Computed properties of LaRuIrAsSi (P4mm)

LaRuIrAsSi was derived from LaIr2GeSi (I4mm; itself a constructed crystal) by replacing Ge by As, then making a 1 + 1 superlattice of Ir and Ru (001) planes.

How was it computed?
We optimised the atoms and lattice with plane-wave r2SCAN in VASP, keeping the symmetry. For comparison we relaxed it with PBEsol (VASP).

Computing times, on virtual CPUs of a shared AMD EPYC server
Method | k-points | One run
r2SCAN (VASP) | 7×7×3 | not given
PBEsol (VASP) | 7×7×3 | not given
r2SCAN+rVV10 (VASP) | 7×7×3 | not given
HSE06 (our DFT code) | 7×7×3 | 86 s on 4 CPUs
HSE12s+SOC (our DFT code) | 7×7×3 | 3.3 min on 16 CPUs
PBEsol+DMFT (w2dynamics) | 8×8×4 | not given
One run is the wall time to compute the 10-atom cell from scratch, at fixed geometry with those k-points, plus any analysis of its bands, orbitals and charges, which differs between methods. DMFT's k-points and times are for primitive cells, which can have fewer atoms, and one run covers its bands and all the iterations of its loop.

Optical values are for the mean permittivity over polarisations, from direct transitions, broadened by 0.1 eV or more, and lack excitons, local fields and phonons. They have a k-mesh of their own (10×10×4), which can leave them a few per cent off. Free electrons have Gaussian fillings of 0.2 eV here, and an assumed damping of 0.1 eV. In tests on known metals, the reflectance of orange or red light was typically 5 points off, but up to 30 in coloured ones such as copper and gold. In tests on known crystals, the index and extinction at 193 nm were typically 0.1 off, and at times 0.6.

Where are the atoms?
data_LaRuIrAsSi
_symmetry_space_group_name_H-M 'P4mm'
_symmetry_Int_Tables_number 99
_cell_length_a 4.186
_cell_length_b 4.186
_cell_length_c 10.368
_cell_angle_alpha 90
_cell_angle_beta 90
_cell_angle_gamma 90
loop_
_atom_site_label
_atom_site_fract_x
_atom_site_fract_y
_atom_site_fract_z
Si1 0 0 0.3587
Si2 0.5 0.5 0.8727
As1 0.5 0.5 0.1342
As2 0 0 0.6181
La1 0 0 0.0058
La2 0.5 0.5 0.5024
Ru1 0 0.5 0.2539
Ir1 0 0.5 0.7626

What does the calculation predict?
Property | r2SCAN | PBEsol
Formation energy (eV/atom) | −0.960 | −0.887
Volume per atom (Å³) | 18.16 | 17.70
Reflectance at 589 nm (%) | 42.3 | 46.7
Refractive index at 589 nm | 3.35 | 3.64
Extinction coefficient at 193 nm | 2.02 | 2.19

It has no band gap in r2SCAN, and the states at the Fermi level are mainly Ru d and Ir d. It has none in HSE06 or HSE12s+SOC either. Dynamical mean-field theory (PBEsol+DMFT in w2dynamics; U = 4.7 eV and J = 0.62 eV on Ru d; a static U of 2 eV on As p; no 4f states) describes the paramagnet at 600 K. Such results depend on U and J, and some true Mott insulators stay metals. The paramagnet is a Fermi liquid. It has a mass enhancement of 1.0 and no large unscreened d moment.

What is known of its stability?
At 0 K, the machine-learned potential MACE-MPA-0 finds no imaginary vibration in a supercell of 40 atoms.